Relaxed point defects in NaSr2Nb2O7 (I4/mmm)

Each is one defect in a periodic cell, named by the atoms that it adds and removes. Nearby atoms may have rearranged, and its site needn't be the most stable one. Unless it was free, the lattice is the bulk crystal's, which may come from another functional.

One O vacancy (Na9Nb18O62Sr18, net moment 3.9 μB), relaxed in r2SCAN:
107
Lattice="11.9867 0 0 -5.9933 -5.9933 10.2665 0 -23.9734 20.5329" pbc="T T T"
Nb 2 -2 1.974
O 3.998 -2.001 2.012
Nb 5.993 -2.003 1.956
O 7.989 -2.001 2.012
Nb 9.986 -2 1.974
O 0 -1.996 2.054
Sr 0 -4.016 3.789
Sr 3.991 -3.991 3.793
Sr 7.996 -3.991 3.793
O 0 -4.065 6.237
O 3.995 -3.995 6.241
O 7.992 -3.995 6.241
Sr 1.979 -5.993 6.466
Sr 5.993 -5.993 6.469
Sr 10.007 -5.993 6.466
O 1.998 -7.991 8.232
O 5.993 -7.99 8.228
O 9.989 -7.991 8.232
O 3.997 -5.993 8.228
O 7.99 -5.993 8.228
Nb 0 -7.998 8.279
Nb 4.001 -7.986 8.293
Nb 7.986 -7.986 8.293
O 0 -5.993 8.308
Na 5.993 -10.025 10.246
Na -1.961 -5.993 10.246
Na 1.961 -5.993 10.246
O 0 -11.987 10.277
Na -2.041 -9.946 10.289
Na 2.041 -9.946 10.289
O 0 -8.057 10.26
O 4.003 -7.984 10.265
O 7.984 -7.984 10.265
Na 5.993 -5.993 10.252
Nb 3.99 -11.987 12.222
O 5.993 -11.987 12.245
Nb 7.997 -11.987 12.222
O 0 -13.981 12.323
O 3.993 -13.982 12.279
O 7.994 -13.982 12.279
O -1.995 -11.987 12.323
Nb 0 -11.987 12.269
O 1.995 -11.987 12.323
O -3.993 -9.991 12.279
O 0 -9.992 12.323
O 3.993 -9.991 12.279
Sr -2.003 -13.989 14.059
Sr 2.003 -13.989 14.059
Sr 5.993 -13.964 14.055
O 0 -16.01 14.276
O 3.962 -15.948 14.279
O 8.025 -15.948 14.279
O -4.023 -11.987 14.276
O 0 -11.987 14.304
O 4.023 -11.987 14.276
O 1.928 -17.98 16.504
O 10.059 -17.98 16.504
O -1.999 -13.986 16.507
O 1.999 -13.986 16.507
O 5.993 -13.915 16.504
Sr 0 -16.001 16.732
Sr 3.943 -15.93 16.73
Sr 8.043 -15.93 16.73
O 5.993 -19.963 18.414
O 4.011 -17.98 18.414
O 7.976 -17.98 18.414
O 5.993 -15.997 18.414
O 1.998 -19.978 18.498
O 9.989 -19.978 18.498
Nb -2.004 -17.98 18.545
Nb 2.004 -17.98 18.545
O -1.998 -15.982 18.498
O 1.998 -15.982 18.498
O 0 -17.98 18.575
Nb 5.993 -17.98 18.591
O 1.99 -21.983 20.531
O 9.996 -21.983 20.531
O 5.993 -21.91 20.526
Na 0 -19.941 20.512
O -2.063 -17.98 20.526
O 2.063 -17.98 20.526
Na -3.952 -20.021 20.556
Na 3.952 -20.021 20.556
O 5.993 -23.973 22.512
O -3.998 -21.973 22.545
Nb -2 -21.973 22.507
Nb 2 -21.973 22.507
O 3.998 -21.973 22.545
Nb 5.993 -21.97 22.489
O -1.996 -23.973 22.587
O 1.996 -23.973 22.587
O 0 -21.978 22.587
Sr -4.016 -23.973 24.322
Sr 0 -23.973 24.27
Sr 4.016 -23.973 24.322
O -2.032 -26.005 24.546
O 2.032 -26.005 24.546
O 5.993 -25.944 24.543
Sr -2.05 -26.023 26.996
Sr 2.05 -26.023 26.996
Sr 5.993 -25.953 26.998
Nb -4.001 -27.974 28.826
O -1.998 -27.969 28.765
Nb 0 -27.962 28.812
O 1.998 -27.969 28.765
Nb 4.001 -27.974 28.826
O 5.993 -27.97 28.761
